Relaxed crystal structures

Cu16Cd7CoO32 (C2), relaxed in r2SCAN+U:
{"group": "C2", "cell": {"a": 11.202, "b": 18.762, "c": 7.916, "beta": 134.86}, "sites": [["Cu", "4c", 0.1218, 0, 0.2557], ["Cu", "4c", 0.1234, 0.1241, 0.9948], ["Cu", "4c", 0.1233, 0.2498, 0.7466], ["Cu", "4c", 0.1249, 0.3752, 0.4976], ["Cu", "4c", 0.1247, 0.8743, 0.5029], ["Cu", "4c", 0.127, 0.749, 0.7517], ["Cu", "4c", 0.1275, 0.4999, 0.2501], ["Cu", "4c", 0.1329, 0.6243, 0.0112], ["Cd", "2a", 0, 0.3117, 0], ["Cd", "2a", 0, 0.8119, 0], ["Cd", "2b", 0, 0.5621, 0.5], ["Cd", "4c", 0.2492, 0.6859, 0.4969], ["Cd", "4c", 0.2487, 0.9375, 0.0013], ["Co", "2b", 0, 0.0541, 0.5], ["O", "4c", 0.0366, 0.4626, 0.353], ["O", "4c", 0.0376, 0.2119, 0.8559], ["O", "4c", 0.0376, 0.9629, 0.3682], ["O", "4c", 0.0432, 0.7114, 0.8642], ["O", "4c", 0.0614, 0.0852, 0.2938], ["O", "4c", 0.064, 0.5868, 0.2707], ["O", "4c", 0.0693, 0.8368, 0.7801], ["O", "4c", 0.0701, 0.3375, 0.7811], ["O", "4c", 0.1741, 0.1621, 0.7096], ["O", "4c", 0.1787, 0.9128, 0.2235], ["O", "4c", 0.1808, 0.4119, 0.2171], ["O", "4c", 0.184, 0.6615, 0.7204], ["O", "4c", 0.2063, 0.0371, 0.1427], ["O", "4c", 0.2119, 0.2877, 0.6414], ["O", "4c", 0.2116, 0.7864, 0.6408], ["O", "4c", 0.2305, 0.5384, 0.1658]]}

Cu16Cd7GaO32 (I-4), relaxed in r2SCAN+U:
{"group": "I-4", "cell": {"a": 7.895, "c": 18.808}, "sites": [["Cu", "8g", 0.1193, 0.1391, 0.6884], ["Cu", "8g", 0.1206, 0.6233, 0.9379], ["Cu", "8g", 0.1222, 0.8699, 0.8123], ["Cu", "8g", 0.1247, 0.3714, 0.0634], ["Cd", "2a", 0, 0, 0], ["Cd", "2b", 0, 0, 0.5], ["Cd", "2c", 0, 0.5, 0.25], ["Cd", "8g", 0.2452, 0.2471, 0.3748], ["Ga", "2d", 0, 0.5, 0.75], ["O", "8g", 0.0342, 0.3147, 0.1508], ["O", "8g", 0.0342, 0.3347, 0.651], ["O", "8g", 0.0357, 0.8191, 0.9004], ["O", "8g", 0.0482, 0.8231, 0.3987], ["O", "8g", 0.0601, 0.2467, 0.7732], ["O", "8g", 0.0612, 0.2029, 0.2748], ["O", "8g", 0.0704, 0.7116, 0.5242], ["O", "8g", 0.072, 0.711, 0.0257]]}

Cu16Cd7PtO32 (I-4), relaxed in r2SCAN+U:
{"group": "I-4", "cell": {"a": 7.904, "c": 19.018}, "sites": [["Cu", "8g", 0.1207, 0.131, 0.6854], ["Cu", "8g", 0.1207, 0.6251, 0.9397], ["Cu", "8g", 0.124, 0.8665, 0.8113], ["Cu", "8g", 0.1248, 0.3725, 0.0637], ["Cd", "2a", 0, 0, 0], ["Cd", "2b", 0, 0, 0.5], ["Cd", "2c", 0, 0.5, 0.25], ["Cd", "8g", 0.2478, 0.249, 0.3757], ["Pt", "2d", 0, 0.5, 0.75], ["O", "8g", 0.0333, 0.8166, 0.8984], ["O", "8g", 0.036, 0.3141, 0.1505], ["O", "8g", 0.0363, 0.3251, 0.6459], ["O", "8g", 0.0377, 0.8195, 0.3998], ["O", "8g", 0.0572, 0.2481, 0.7683], ["O", "8g", 0.0643, 0.2069, 0.2742], ["O", "8g", 0.068, 0.716, 0.0258], ["O", "8g", 0.0686, 0.7107, 0.5227]]}

Cu16Cd7NiO32 (I-4), relaxed in r2SCAN+U:
{"group": "I-4", "cell": {"a": 7.913, "c": 18.807}, "sites": [["Cu", "8g", 0.1209, 0.1342, 0.6874], ["Cu", "8g", 0.1226, 0.624, 0.9383], ["Cu", "8g", 0.1226, 0.8706, 0.8117], ["Cu", "8g", 0.1247, 0.3724, 0.0635], ["Cd", "2a", 0, 0, 0], ["Cd", "2b", 0, 0, 0.5], ["Cd", "2c", 0, 0.5, 0.25], ["Cd", "8g", 0.248, 0.7513, 0.626], ["Ni", "2d", 0, 0.5, 0.75], ["O", "8g", 0.0354, 0.3277, 0.649], ["O", "8g", 0.0362, 0.3153, 0.1508], ["O", "8g", 0.0366, 0.818, 0.8996], ["O", "8g", 0.0432, 0.8211, 0.3991], ["O", "8g", 0.0621, 0.2355, 0.7722], ["O", "8g", 0.0631, 0.206, 0.2748], ["O", "8g", 0.07, 0.7113, 0.5238], ["O", "8g", 0.0703, 0.7124, 0.0257]]}

Cu16Cd7GaO32 (C2), no spin, relaxed in r2SCAN+U:
{"group": "C2", "cell": {"a": 11.162, "b": 18.829, "c": 7.879, "beta": 134.89}, "sites": [["Cu", "4c", 0.1191, 0.001, 0.258], ["Cu", "4c", 0.1222, 0.1246, 0.991], ["Cu", "4c", 0.1217, 0.2507, 0.745], ["Cu", "4c", 0.1251, 0.376, 0.4966], ["Cu", "4c", 0.1234, 0.8743, 0.5033], ["Cu", "4c", 0.1286, 0.7488, 0.7529], ["Cu", "4c", 0.1295, 0.5, 0.2517], ["Cu", "4c", 0.1388, 0.6243, 0.0193], ["Cd", "2a", 0, 0.3122, 0], ["Cd", "2a", 0, 0.8122, 0], ["Cd", "2b", 0, 0.5627, 0.5], ["Cd", "4c", 0.2466, 0.6868, 0.4929], ["Cd", "4c", 0.2484, 0.9372, 0.0042], ["Ga", "2b", 0, 0.0535, 0.5], ["O", "4c", 0.0344, 0.4633, 0.3496], ["O", "4c", 0.0361, 0.2127, 0.8547], ["O", "4c", 0.0336, 0.9634, 0.3693], ["O", "4c", 0.0468, 0.711, 0.8692], ["O", "4c", 0.0596, 0.0853, 0.3073], ["O", "4c", 0.0609, 0.587, 0.264], ["O", "4c", 0.0702, 0.8365, 0.7813], ["O", "4c", 0.0711, 0.3382, 0.7823], ["O", "4c", 0.1683, 0.1628, 0.7027], ["O", "4c", 0.1764, 0.9138, 0.2248], ["O", "4c", 0.1809, 0.412, 0.2164], ["O", "4c", 0.186, 0.6615, 0.7201], ["O", "4c", 0.2028, 0.0376, 0.1412], ["O", "4c", 0.2125, 0.2886, 0.642], ["O", "4c", 0.2114, 0.7866, 0.6391], ["O", "4c", 0.2464, 0.5392, 0.1862]]}

Cu16Cd7CrO32 (I-4), relaxed in r2SCAN+U:
{"group": "I-4", "cell": {"a": 7.889, "c": 18.846}, "sites": [["Cu", "8g", 0.1192, 0.1384, 0.6875], ["Cu", "8g", 0.1193, 0.6234, 0.9379], ["Cu", "8g", 0.1225, 0.8687, 0.8118], ["Cu", "8g", 0.1247, 0.3711, 0.0633], ["Cd", "2a", 0, 0, 0], ["Cd", "2b", 0, 0, 0.5], ["Cd", "2c", 0, 0.5, 0.25], ["Cd", "8g", 0.2451, 0.2476, 0.3748], ["Cr", "2d", 0, 0.5, 0.75], ["O", "8g", 0.0331, 0.336, 0.6503], ["O", "8g", 0.0345, 0.314, 0.1506], ["O", "8g", 0.0344, 0.8187, 0.8996], ["O", "8g", 0.0469, 0.8226, 0.3993], ["O", "8g", 0.0579, 0.2496, 0.7715], ["O", "8g", 0.0614, 0.204, 0.2747], ["O", "8g", 0.0701, 0.7111, 0.5242], ["O", "8g", 0.0713, 0.7124, 0.0255]]}

Cu16Cd7PdO32 (I-4), relaxed in r2SCAN+U:
{"group": "I-4", "cell": {"a": 7.908, "c": 18.969}, "sites": [["Cu", "8g", 0.1211, 0.1311, 0.6858], ["Cu", "8g", 0.1222, 0.6251, 0.9396], ["Cu", "8g", 0.1234, 0.8678, 0.8114], ["Cu", "8g", 0.1247, 0.3727, 0.0638], ["Cd", "2a", 0, 0, 0], ["Cd", "2b", 0, 0, 0.5], ["Cd", "2c", 0, 0.5, 0.25], ["Cd", "8g", 0.2485, 0.7511, 0.6249], ["Pd", "2d", 0, 0.5, 0.75], ["O", "8g", 0.0346, 0.8168, 0.8987], ["O", "8g", 0.0363, 0.3144, 0.1507], ["O", "8g", 0.0368, 0.3234, 0.6461], ["O", "8g", 0.0383, 0.8197, 0.3994], ["O", "8g", 0.0591, 0.2428, 0.7692], ["O", "8g", 0.0641, 0.2069, 0.2744], ["O", "8g", 0.0684, 0.7152, 0.026], ["O", "8g", 0.069, 0.7111, 0.5228]]}

Cu16Cd7PdO32 (I-4), relaxed in r2SCANh:
{"group": "I-4", "cell": {"a": 7.896, "c": 18.851}, "sites": [["Cu", "8g", 0.1212, 0.1292, 0.6858], ["Cu", "8g", 0.1235, 0.8671, 0.8113], ["Cu", "8g", 0.1241, 0.6253, 0.94], ["Cu", "8g", 0.1248, 0.373, 0.0641], ["Cd", "2a", 0, 0, 0], ["Cd", "2b", 0, 0, 0.5], ["Cd", "2c", 0, 0.5, 0.25], ["Cd", "8g", 0.2483, 0.7494, 0.6252], ["Pd", "2d", 0, 0.5, 0.75], ["O", "8g", 0.0366, 0.8148, 0.8984], ["O", "8g", 0.0384, 0.3132, 0.1506], ["O", "8g", 0.0376, 0.8177, 0.3988], ["O", "8g", 0.0396, 0.3181, 0.645], ["O", "8g", 0.0585, 0.2393, 0.769], ["O", "8g", 0.0643, 0.2059, 0.2739], ["O", "8g", 0.0666, 0.7141, 0.026], ["O", "8g", 0.0682, 0.7099, 0.5221]]}

Cu16MgCd7O32 (I-4), relaxed in r2SCAN+U:
{"group": "I-4", "cell": {"a": 7.94, "c": 18.712}, "sites": [["Cu", "8g", 0.1221, 0.3671, 0.0619], ["Cu", "8g", 0.1234, 0.6267, 0.9377], ["Cu", "8g", 0.1229, 0.8763, 0.8129], ["Cu", "8g", 0.1247, 0.1269, 0.6873], ["Mg", "2a", 0, 0, 0], ["Cd", "2b", 0, 0, 0.5], ["Cd", "2c", 0, 0.5, 0.25], ["Cd", "2d", 0, 0.5, 0.75], ["Cd", "8g", 0.2481, 0.2518, 0.3757], ["O", "8g", 0.0368, 0.1716, 0.0985], ["O", "8g", 0.0366, 0.1831, 0.5996], ["O", "8g", 0.0379, 0.6808, 0.8497], ["O", "8g", 0.0448, 0.6789, 0.3505], ["O", "8g", 0.0643, 0.2929, 0.4749], ["O", "8g", 0.0646, 0.2732, 0.9756], ["O", "8g", 0.0701, 0.7889, 0.2249], ["O", "8g", 0.071, 0.7898, 0.7247]]}

Cu16Cd7ZnO32 (I-4), relaxed in r2SCAN+U:
{"group": "I-4", "cell": {"a": 7.935, "c": 18.724}, "sites": [["Cu", "8g", 0.122, 0.1329, 0.688], ["Cu", "8g", 0.1227, 0.6238, 0.9373], ["Cu", "8g", 0.1232, 0.8726, 0.8123], ["Cu", "8g", 0.1248, 0.373, 0.0628], ["Cd", "2a", 0, 0, 0], ["Cd", "2b", 0, 0, 0.5], ["Cd", "2c", 0, 0.5, 0.25], ["Cd", "8g", 0.248, 0.7517, 0.6258], ["Zn", "2d", 0, 0.5, 0.75], ["O", "8g", 0.0368, 0.3167, 0.1505], ["O", "8g", 0.037, 0.3283, 0.6512], ["O", "8g", 0.0374, 0.8191, 0.9002], ["O", "8g", 0.0445, 0.8212, 0.3995], ["O", "8g", 0.0643, 0.2068, 0.275], ["O", "8g", 0.0645, 0.228, 0.7741], ["O", "8g", 0.07, 0.7112, 0.525], ["O", "8g", 0.0708, 0.7106, 0.0254]]}

Cu16Cd7ZnO32 (I-4), relaxed in PBEsol:
{"group": "I-4", "cell": {"a": 7.916, "c": 18.704}, "sites": [["Cu", "8g", 0.1222, 0.133, 0.688], ["Cu", "8g", 0.1227, 0.6238, 0.9374], ["Cu", "8g", 0.1232, 0.8726, 0.8122], ["Cu", "8g", 0.1248, 0.3731, 0.0629], ["Cd", "2a", 0, 0, 0], ["Cd", "2b", 0, 0, 0.5], ["Cd", "2c", 0, 0.5, 0.25], ["Cd", "8g", 0.248, 0.7517, 0.6259], ["Zn", "2d", 0, 0.5, 0.75], ["O", "8g", 0.0353, 0.3154, 0.15], ["O", "8g", 0.0355, 0.3268, 0.6505], ["O", "8g", 0.0359, 0.8177, 0.8997], ["O", "8g", 0.0426, 0.8199, 0.3989], ["O", "8g", 0.063, 0.2085, 0.2745], ["O", "8g", 0.0629, 0.2297, 0.7736], ["O", "8g", 0.0694, 0.7122, 0.025], ["O", "8g", 0.0685, 0.7128, 0.5244]]}

Cu16Cd7FeO32 (I-4), relaxed in r2SCAN+U:
{"group": "I-4", "cell": {"a": 7.916, "c": 18.745}, "sites": [["Cu", "8g", 0.1204, 0.3768, 0.5631], ["Cu", "8g", 0.1208, 0.8627, 0.8115], ["Cu", "8g", 0.1227, 0.1281, 0.6874], ["Cu", "8g", 0.1246, 0.628, 0.4373], ["Cd", "2a", 0, 0, 0], ["Cd", "2b", 0, 0, 0.5], ["Cd", "2c", 0, 0.5, 0.25], ["Cd", "8g", 0.2451, 0.752, 0.1253], ["Fe", "2d", 0, 0.5, 0.75], ["O", "8g", 0.0345, 0.665, 0.8473], ["O", "8g", 0.0348, 0.6842, 0.3497], ["O", "8g", 0.0359, 0.1802, 0.5994], ["O", "8g", 0.0487, 0.1772, 0.1007], ["O", "8g", 0.0619, 0.7607, 0.7259], ["O", "8g", 0.0621, 0.7954, 0.2251], ["O", "8g", 0.0702, 0.2886, 0.9747], ["O", "8g", 0.0722, 0.2901, 0.4748]]}
